Relaxed structures: Fm-3m Li2O(111) on I-42d CuInSe2(101)

8 cells of Li2O(111) on 2 of CuInSe2(101), with [1-21] along [010]; the film is strained by +3.5% and +0.5% in the plane and −0.8% along its normal. The learned potential PET-MAD placed the film on the substrate, for up to three pairs of terminations. DFT then relaxed up to 6 Å on each side of the interface, with the rest of the substrate held and the rest of the film rigid, and the same atoms of each slab alone.

The interface (20 Cu, 20 In, 112 Li, 56 O and 40 Se atoms), relaxed in r2SCAN+rVV10:
248
Lattice="5.7861 0 0 0 12.9748 0 0 0 57.6" pbc="T T F"
Se 1.385 5.8 6.982
Se 4.278 12.288 6.982
Se 4.601 3.359 8.15
Se 1.708 9.846 8.15
In 3.33 1.174 8.358
In 0.437 7.661 8.358
In 2.916 5.156 8.924
In 0.023 11.643 8.924
Se 1.32 0.78 9.885
Se 4.214 7.267 9.885
Cu 5.642 2.715 10.207
Cu 2.749 9.202 10.207
Se 1.292 4.567 10.92
Se 4.185 11.055 10.92
Cu 2.911 0.029 11.549
Cu 0.018 6.517 11.549
Se 4.328 1.921 12.076
Se 1.435 8.408 12.076
In 2.893 3.944 12.871
In 0 10.431 12.871
Se 4.514 5.888 13.518
Se 1.621 12.376 13.518
In 0 1.345 14.165
In 2.893 7.833 14.165
Se 1.446 3.368 14.969
Se 4.34 9.855 14.969
Cu 0 5.234 15.46
Cu 2.893 11.721 15.46
Se 4.165 0.691 16.108
Se 1.272 7.178 16.108
Cu 2.893 2.635 16.755
Cu 0 9.123 16.755
Se 4.34 4.502 17.246
Se 1.446 10.989 17.246
In 0 0.037 18.05
In 2.893 6.524 18.05
Se 1.621 1.981 18.697
Se 4.514 8.469 18.697
In 0 3.926 19.344
In 2.893 10.413 19.344
Se 1.446 5.948 20.148
Se 4.34 12.435 20.148
Cu 2.893 1.327 20.639
Cu 0 7.814 20.639
Se 4.165 3.271 21.286
Se 1.272 9.759 21.286
Cu 2.893 5.216 21.934
Cu 0 11.703 21.934
Se 1.446 0.595 22.425
Se 4.34 7.082 22.425
In 0 2.617 23.229
In 2.893 9.104 23.229
Se 1.621 4.561 23.876
Se 4.514 11.049 23.876
In 2.893 0.018 24.523
In 0 6.506 24.523
Se 4.34 2.041 25.327
Se 1.446 8.528 25.327
Cu 2.893 3.907 25.818
Cu 0 10.395 25.818
Se 4.165 5.851 26.465
Se 1.272 12.339 26.465
Cu 0.058 1.334 27.061
Cu 2.861 7.776 27.136
Se 1.427 3.227 27.578
Se 4.353 9.63 27.564
In 2.889 11.61 28.375
In 5.735 5.184 28.457
Se 4.381 0.706 28.86
Se 1.585 7.106 29.079
In 2.846 2.655 29.68
In 5.707 9.033 29.736
Cu 0.23 0.161 30.346
Se 1.377 11.116 30.463
Cu 3.336 6.666 30.63
Se 4.404 4.555 30.697
Se 1.455 1.706 31.56
Se 4.013 8.689 31.581
Cu 5.627 3.253 32.286
Cu 2.707 10.751 32.325
Li 1.788 12.874 33.597
Li 4.67 1.237 33.703
Li 2.064 2.96 33.681
Li 4.83 7.774 33.72
Li 4.944 10.999 33.672
Li 4.57 4.784 33.799
Li 1.828 6.214 33.763
Li 1.693 9.164 33.8
O 2.837 11.045 34.196
O 5.6 3.012 34.251
O 2.763 4.595 34.436
O 5.706 12.684 34.381
O 2.829 1.33 34.482
O 5.658 6.204 34.468
O 2.72 7.781 34.517
O 5.725 9.422 34.489
Li 0.88 1.348 35.029
Li 0.842 4.588 34.991
Li 3.78 9.371 34.993
Li 0.907 11.068 35.016
Li 3.756 12.66 35.005
Li 3.758 2.959 35.066
Li 3.698 6.267 35.132
Li 0.82 7.751 35.176
Li 5.68 12.679 36.331
Li 2.799 1.317 36.369
Li 5.663 2.97 36.38
Li 2.756 4.575 36.367
Li 5.646 6.153 36.401
Li 2.757 7.839 36.421
Li 5.678 9.455 36.38
Li 2.803 11.036 36.384
O 0.83 1.342 36.997
O 3.752 2.948 37.021
O 0.829 4.549 37.012
O 3.732 9.456 37.014
O 0.879 11.071 37.002
O 3.74 12.653 37
O 3.722 6.19 37.057
O 0.826 7.809 37.075
Li 4.703 1.32 37.661
Li 1.801 2.945 37.663
Li 4.676 4.565 37.685
Li 1.796 6.189 37.68
Li 4.7 7.814 37.675
Li 1.794 9.442 37.684
Li 4.702 11.065 37.668
Li 1.801 12.678 37.657
Li 0.828 1.326 38.979
Li 3.721 2.948 38.979
Li 0.828 4.569 38.979
Li 3.721 6.191 38.979
Li 0.828 7.813 38.979
Li 3.721 9.435 38.979
Li 0.828 11.057 38.979
Li 3.721 12.679 38.979
O 4.686 1.326 39.632
O 1.792 2.948 39.632
O 4.686 4.569 39.632
O 1.792 6.191 39.632
O 4.686 7.813 39.632
O 1.792 9.435 39.632
O 4.686 11.057 39.632
O 1.792 12.679 39.632
Li 2.757 1.326 40.286
Li 5.65 2.948 40.286
Li 2.757 4.569 40.286
Li 5.65 6.191 40.286
Li 2.757 7.813 40.286
Li 5.65 9.435 40.286
Li 2.757 11.057 40.286
Li 5.65 12.679 40.286
Li 4.686 1.326 41.594
Li 1.792 2.948 41.594
Li 4.686 4.569 41.594
Li 1.792 6.191 41.594
Li 4.686 7.813 41.594
Li 1.792 9.435 41.594
Li 4.686 11.057 41.594
Li 1.792 12.679 41.594
O 2.757 1.326 42.248
O 5.65 2.948 42.248
O 2.757 4.569 42.248
O 5.65 6.191 42.248
O 2.757 7.813 42.248
O 5.65 9.435 42.248
O 2.757 11.057 42.248
O 5.65 12.679 42.248
Li 0.828 1.326 42.902
Li 3.721 2.948 42.902
Li 0.828 4.569 42.902
Li 3.721 6.191 42.902
Li 0.828 7.813 42.902
Li 3.721 9.435 42.902
Li 0.828 11.057 42.902
Li 3.721 12.679 42.902
Li 2.757 1.326 44.209
Li 5.65 2.948 44.209
Li 2.757 4.569 44.209
Li 5.65 6.191 44.209
Li 2.757 7.813 44.209
Li 5.65 9.435 44.209
Li 2.757 11.057 44.209
Li 5.65 12.679 44.209
O 0.828 1.326 44.863
O 3.721 2.948 44.863
O 0.828 4.569 44.863
O 3.721 6.191 44.863
O 0.828 7.813 44.863
O 3.721 9.435 44.863
O 0.828 11.057 44.863
O 3.721 12.679 44.863
Li 4.686 1.326 45.517
Li 1.792 2.948 45.517
Li 4.686 4.569 45.517
Li 1.792 6.191 45.517
Li 4.686 7.813 45.517
Li 1.792 9.435 45.517
Li 4.686 11.057 45.517
Li 1.792 12.679 45.517
Li 0.817 1.325 46.811
Li 3.711 2.947 46.811
Li 0.817 4.569 46.811
Li 3.711 6.191 46.811
Li 0.817 7.812 46.811
Li 3.711 9.434 46.811
Li 0.817 11.056 46.811
Li 3.711 12.678 46.811
O 4.668 1.325 47.453
O 1.775 2.947 47.453
O 4.668 4.569 47.453
O 1.775 6.191 47.453
O 4.668 7.813 47.453
O 1.775 9.435 47.453
O 4.668 11.056 47.453
O 1.775 12.678 47.453
Li 2.739 1.324 48.1
Li 5.632 2.946 48.1
Li 2.739 4.568 48.1
Li 5.632 6.19 48.1
Li 2.739 7.812 48.1
Li 5.632 9.433 48.1
Li 2.739 11.055 48.1
Li 5.632 12.677 48.1
Li 4.657 1.327 49.4
Li 1.763 2.949 49.4
Li 4.657 4.571 49.4
Li 1.763 6.193 49.4
Li 4.657 7.815 49.4
Li 1.763 9.437 49.4
Li 4.657 11.059 49.4
Li 1.763 12.68 49.4
O 2.724 1.326 50.051
O 5.617 2.947 50.051
O 2.724 4.569 50.051
O 5.617 6.191 50.051
O 2.724 7.813 50.051
O 5.617 9.435 50.051
O 2.724 11.057 50.051
O 5.617 12.678 50.051
Li 0.783 1.325 50.662
Li 3.676 2.947 50.662
Li 0.783 4.569 50.662
Li 3.676 6.191 50.662
Li 0.783 7.812 50.662
Li 3.676 9.434 50.662
Li 0.783 11.056 50.662
Li 3.676 12.678 50.662

The strained slab of Fm-3m Li2O(111) alone (112 Li and 56 O atoms), relaxed in r2SCAN+rVV10:
168
Lattice="5.7861 0 0 0 12.9748 0 0 0 30.24" pbc="T T F"
Li 4.73 1.321 6.682
Li 1.837 2.943 6.682
Li 4.73 4.565 6.682
Li 1.837 6.187 6.682
Li 4.73 7.808 6.682
Li 1.837 9.43 6.682
Li 4.73 11.052 6.682
Li 1.837 12.674 6.682
O 2.787 1.321 7.291
O 5.68 2.943 7.291
O 2.787 4.565 7.291
O 5.68 6.186 7.291
O 2.787 7.808 7.291
O 5.68 9.43 7.291
O 2.787 11.052 7.291
O 5.68 12.674 7.291
Li 0.853 1.321 7.948
Li 3.746 2.943 7.948
Li 0.853 4.565 7.948
Li 3.746 6.186 7.948
Li 0.853 7.808 7.948
Li 3.746 9.43 7.948
Li 0.853 11.052 7.948
Li 3.746 12.674 7.948
Li 2.775 1.321 9.253
Li 5.668 2.943 9.253
Li 2.775 4.565 9.253
Li 5.668 6.186 9.253
Li 2.775 7.808 9.253
Li 5.668 9.43 9.253
Li 2.775 11.052 9.253
Li 5.668 12.674 9.253
O 0.841 1.321 9.902
O 3.734 2.943 9.902
O 0.841 4.565 9.902
O 3.734 6.186 9.902
O 0.841 7.808 9.902
O 3.734 9.43 9.902
O 0.841 11.052 9.902
O 3.734 12.674 9.902
Li 4.693 1.321 10.552
Li 1.8 2.943 10.552
Li 4.693 4.565 10.552
Li 1.8 6.186 10.552
Li 4.693 7.808 10.552
Li 1.8 9.43 10.552
Li 4.693 11.052 10.552
Li 1.8 12.674 10.552
Li 0.827 1.321 11.851
Li 3.72 2.943 11.851
Li 0.827 4.565 11.851
Li 3.72 6.186 11.851
Li 0.827 7.808 11.851
Li 3.72 9.43 11.851
Li 0.827 11.052 11.851
Li 3.72 12.674 11.851
O 4.685 1.321 12.505
O 1.792 2.943 12.505
O 4.685 4.565 12.505
O 1.792 6.186 12.505
O 4.685 7.808 12.505
O 1.792 9.43 12.505
O 4.685 11.052 12.505
O 1.792 12.674 12.505
Li 2.756 1.321 13.159
Li 5.649 2.943 13.159
Li 2.756 4.565 13.159
Li 5.649 6.186 13.159
Li 2.756 7.808 13.159
Li 5.649 9.43 13.159
Li 2.756 11.052 13.159
Li 5.649 12.674 13.159
Li 4.685 1.321 14.467
Li 1.792 2.943 14.467
Li 4.685 4.565 14.467
Li 1.792 6.186 14.467
Li 4.685 7.808 14.467
Li 1.792 9.43 14.467
Li 4.685 11.052 14.467
Li 1.792 12.674 14.467
O 2.756 1.321 15.121
O 5.649 2.943 15.121
O 2.756 4.565 15.121
O 5.649 6.186 15.121
O 2.756 7.808 15.121
O 5.649 9.43 15.121
O 2.756 11.052 15.121
O 5.649 12.674 15.121
Li 0.827 1.321 15.774
Li 3.72 2.943 15.774
Li 0.827 4.565 15.774
Li 3.72 6.186 15.774
Li 0.827 7.808 15.774
Li 3.72 9.43 15.774
Li 0.827 11.052 15.774
Li 3.72 12.674 15.774
Li 2.756 1.321 17.082
Li 5.649 2.943 17.082
Li 2.756 4.565 17.082
Li 5.649 6.186 17.082
Li 2.756 7.808 17.082
Li 5.649 9.43 17.082
Li 2.756 11.052 17.082
Li 5.649 12.674 17.082
O 0.827 1.321 17.736
O 3.72 2.943 17.736
O 0.827 4.565 17.736
O 3.72 6.186 17.736
O 0.827 7.808 17.736
O 3.72 9.43 17.736
O 0.827 11.052 17.736
O 3.72 12.674 17.736
Li 4.685 1.321 18.39
Li 1.792 2.943 18.39
Li 4.685 4.565 18.39
Li 1.792 6.186 18.39
Li 4.685 7.808 18.39
Li 1.792 9.43 18.39
Li 4.685 11.052 18.39
Li 1.792 12.674 18.39
Li 0.817 1.32 19.684
Li 3.71 2.942 19.684
Li 0.817 4.564 19.684
Li 3.71 6.186 19.684
Li 0.817 7.808 19.684
Li 3.71 9.429 19.684
Li 0.817 11.051 19.684
Li 3.71 12.673 19.684
O 4.667 1.321 20.326
O 1.774 2.942 20.326
O 4.667 4.564 20.326
O 1.774 6.186 20.326
O 4.667 7.808 20.326
O 1.774 9.43 20.326
O 4.667 11.052 20.326
O 1.774 12.673 20.326
Li 2.738 1.319 20.973
Li 5.631 2.941 20.973
Li 2.738 4.563 20.973
Li 5.631 6.185 20.973
Li 2.738 7.807 20.973
Li 5.631 9.428 20.973
Li 2.738 11.05 20.973
Li 5.631 12.672 20.973
Li 4.656 1.323 22.273
Li 1.763 2.944 22.273
Li 4.656 4.566 22.273
Li 1.763 6.188 22.273
Li 4.656 7.81 22.273
Li 1.763 9.432 22.273
Li 4.656 11.054 22.273
Li 1.763 12.675 22.273
O 2.723 1.321 22.924
O 5.616 2.943 22.924
O 2.723 4.564 22.924
O 5.616 6.186 22.924
O 2.723 7.808 22.924
O 5.616 9.43 22.924
O 2.723 11.052 22.924
O 5.616 12.674 22.924
Li 0.782 1.32 23.535
Li 3.675 2.942 23.535
Li 0.782 4.564 23.535
Li 3.675 6.186 23.535
Li 0.782 7.808 23.535
Li 3.675 9.429 23.535
Li 0.782 11.051 23.535
Li 3.675 12.673 23.535

The interface (20 Cu, 20 In, 112 Li, 56 O and 40 Se atoms), relaxed in r2SCAN+rVV10:
248
Lattice="5.7861 0 0 0 12.9748 0 0 0 57.6" pbc="T T F"
Se 1.609 2.059 6.836
Se 4.502 8.546 6.836
Cu 0.001 0.68 7.61
Cu 2.894 7.167 7.61
Cu 0.295 3.376 8.204
Cu 3.188 9.863 8.204
Se 1.304 5.729 8.384
Se 4.197 12.217 8.384
In 2.775 1.387 9.028
In 5.669 7.874 9.028
Se 4.431 3.284 9.842
Se 1.538 9.772 9.842
In 2.871 5.309 10.432
In 5.764 11.796 10.432
Se 1.455 0.802 11.234
Se 4.348 7.289 11.234
Cu 0 2.654 11.726
Cu 2.893 9.141 11.726
Se 1.272 4.598 12.373
Se 4.165 11.085 12.373
Cu 2.893 0.055 13.021
Cu 0 6.542 13.021
Se 4.34 1.922 13.512
Se 1.446 8.409 13.512
In 2.893 3.944 14.315
In 0 10.431 14.315
Se 4.514 5.888 14.963
Se 1.621 12.376 14.963
In 0 1.345 15.61
In 2.893 7.833 15.61
Se 1.446 3.368 16.414
Se 4.34 9.855 16.414
Cu 0 5.234 16.905
Cu 2.893 11.721 16.905
Se 4.165 0.691 17.552
Se 1.272 7.178 17.552
Cu 2.893 2.635 18.2
Cu 0 9.123 18.2
Se 4.34 4.502 18.691
Se 1.446 10.989 18.691
In 0 0.037 19.494
In 2.893 6.524 19.494
Se 1.621 1.981 20.142
Se 4.514 8.469 20.142
In 0 3.926 20.789
In 2.893 10.413 20.789
Se 1.446 5.948 21.593
Se 4.34 12.435 21.593
Cu 2.893 1.327 22.084
Cu 0 7.814 22.084
Se 4.165 3.271 22.731
Se 1.272 9.759 22.731
Cu 2.893 5.216 23.378
Cu 0 11.703 23.378
Se 1.446 0.595 23.869
Se 4.34 7.082 23.869
In 0 2.617 24.673
In 2.893 9.104 24.673
Se 1.621 4.561 25.32
Se 4.514 11.049 25.32
In 2.893 0.018 25.968
In 0 6.506 25.968
Se 4.345 2.026 26.772
Se 1.439 8.525 26.775
Cu 2.914 3.909 27.274
Cu 5.771 10.398 27.286
Se 4.18 5.865 27.909
Se 1.28 12.347 27.887
Cu 5.671 1.222 28.645
Cu 2.774 7.715 28.62
Se 1.332 3.171 28.929
Se 4.25 9.624 28.987
In 2.941 11.769 29.836
In 0.064 5.304 29.861
In 3.385 2.805 30.408
In 0.404 9.255 30.629
Se 4.597 0.574 30.682
Se 1.749 7.093 30.695
Se 1.357 11.265 31.784
Se 4.56 4.465 31.902
Li 0.308 0.143 33.939
Li 0.334 3.373 33.944
Li 3.243 1.759 34.008
Li 3.135 5.053 33.996
Li 0.357 6.662 33.988
Li 3.204 8.263 33.987
Li 3.212 11.485 33.964
Li 0.353 9.899 34.061
O 2.279 0.152 34.608
O 5.166 1.772 34.615
O 2.266 3.394 34.594
O 5.179 5.041 34.648
O 2.263 6.646 34.637
O 5.17 8.27 34.576
O 5.164 11.5 34.627
O 2.279 9.863 34.67
Li 4.217 0.136 35.265
Li 1.301 1.762 35.251
Li 4.215 3.41 35.254
Li 1.288 5.013 35.286
Li 4.206 6.644 35.262
Li 1.336 8.261 35.292
Li 4.188 9.891 35.272
Li 1.328 11.524 35.283
Li 2.293 0.163 36.583
Li 5.175 1.776 36.571
Li 2.286 3.388 36.57
Li 5.171 5.024 36.607
Li 2.286 6.637 36.588
Li 5.18 8.268 36.581
Li 2.286 9.887 36.601
Li 5.183 11.504 36.586
O 4.222 0.155 37.233
O 1.33 1.777 37.227
O 4.218 3.401 37.227
O 1.327 5.016 37.236
O 4.222 6.646 37.23
O 1.322 8.26 37.241
O 4.229 9.881 37.237
O 1.331 11.513 37.239
Li 0.371 0.157 37.882
Li 3.265 1.778 37.884
Li 0.373 3.393 37.881
Li 3.255 5.015 37.885
Li 0.371 6.646 37.887
Li 3.265 8.263 37.885
Li 0.368 9.886 37.889
Li 3.265 11.512 37.885
Li 4.236 0.155 39.19
Li 1.343 1.777 39.19
Li 4.236 3.398 39.19
Li 1.343 5.02 39.19
Li 4.236 6.642 39.19
Li 1.343 8.264 39.19
Li 4.236 9.886 39.19
Li 1.343 11.508 39.19
O 0.378 0.155 39.844
O 3.271 1.777 39.844
O 0.378 3.398 39.844
O 3.271 5.02 39.844
O 0.378 6.642 39.844
O 3.271 8.264 39.844
O 0.378 9.886 39.844
O 3.271 11.508 39.844
Li 2.307 0.155 40.498
Li 5.2 1.777 40.498
Li 2.307 3.398 40.498
Li 5.2 5.02 40.498
Li 2.307 6.642 40.498
Li 5.2 8.264 40.498
Li 2.307 9.886 40.498
Li 5.2 11.508 40.498
Li 0.378 0.155 41.805
Li 3.271 1.777 41.805
Li 0.378 3.398 41.805
Li 3.271 5.02 41.805
Li 0.378 6.642 41.805
Li 3.271 8.264 41.805
Li 0.378 9.886 41.805
Li 3.271 11.508 41.805
O 2.307 0.155 42.459
O 5.2 1.777 42.459
O 2.307 3.398 42.459
O 5.2 5.02 42.459
O 2.307 6.642 42.459
O 5.2 8.264 42.459
O 2.307 9.886 42.459
O 5.2 11.508 42.459
Li 4.236 0.155 43.113
Li 1.343 1.777 43.113
Li 4.236 3.398 43.113
Li 1.343 5.02 43.113
Li 4.236 6.642 43.113
Li 1.343 8.264 43.113
Li 4.236 9.886 43.113
Li 1.343 11.508 43.113
Li 2.307 0.155 44.421
Li 5.2 1.777 44.421
Li 2.307 3.398 44.421
Li 5.2 5.02 44.421
Li 2.307 6.642 44.421
Li 5.2 8.264 44.421
Li 2.307 9.886 44.421
Li 5.2 11.508 44.421
O 4.236 0.155 45.074
O 1.343 1.777 45.074
O 4.236 3.398 45.074
O 1.343 5.02 45.074
O 4.236 6.642 45.074
O 1.343 8.264 45.074
O 4.236 9.886 45.074
O 1.343 11.508 45.074
Li 0.378 0.155 45.728
Li 3.271 1.777 45.728
Li 0.378 3.398 45.728
Li 3.271 5.02 45.728
Li 0.378 6.642 45.728
Li 3.271 8.264 45.728
Li 0.378 9.886 45.728
Li 3.271 11.508 45.728
Li 4.246 0.154 47.023
Li 1.353 1.776 47.023
Li 4.246 3.398 47.023
Li 1.353 5.019 47.023
Li 4.246 6.641 47.023
Li 1.353 8.263 47.023
Li 4.246 9.885 47.023
Li 1.353 11.507 47.023
O 0.396 0.154 47.665
O 3.289 1.776 47.665
O 0.396 3.398 47.665
O 3.289 5.02 47.665
O 0.396 6.642 47.665
O 3.289 8.263 47.665
O 0.396 9.885 47.665
O 3.289 11.507 47.665
Li 2.325 0.153 48.312
Li 5.218 1.775 48.312
Li 2.325 3.397 48.312
Li 5.218 5.019 48.312
Li 2.325 6.64 48.312
Li 5.218 8.262 48.312
Li 2.325 9.884 48.312
Li 5.218 11.506 48.312
Li 0.407 0.156 49.611
Li 3.3 1.778 49.611
Li 0.407 3.4 49.611
Li 3.3 5.022 49.611
Li 0.407 6.644 49.611
Li 3.3 8.265 49.611
Li 0.407 9.887 49.611
Li 3.3 11.509 49.611
O 2.34 0.154 50.262
O 5.233 1.776 50.262
O 2.34 3.398 50.262
O 5.233 5.02 50.262
O 2.34 6.642 50.262
O 5.233 8.264 50.262
O 2.34 9.886 50.262
O 5.233 11.507 50.262
Li 4.281 0.154 50.873
Li 1.388 1.776 50.873
Li 4.281 3.398 50.873
Li 1.388 5.019 50.873
Li 4.281 6.641 50.873
Li 1.388 8.263 50.873
Li 4.281 9.885 50.873
Li 1.388 11.507 50.873
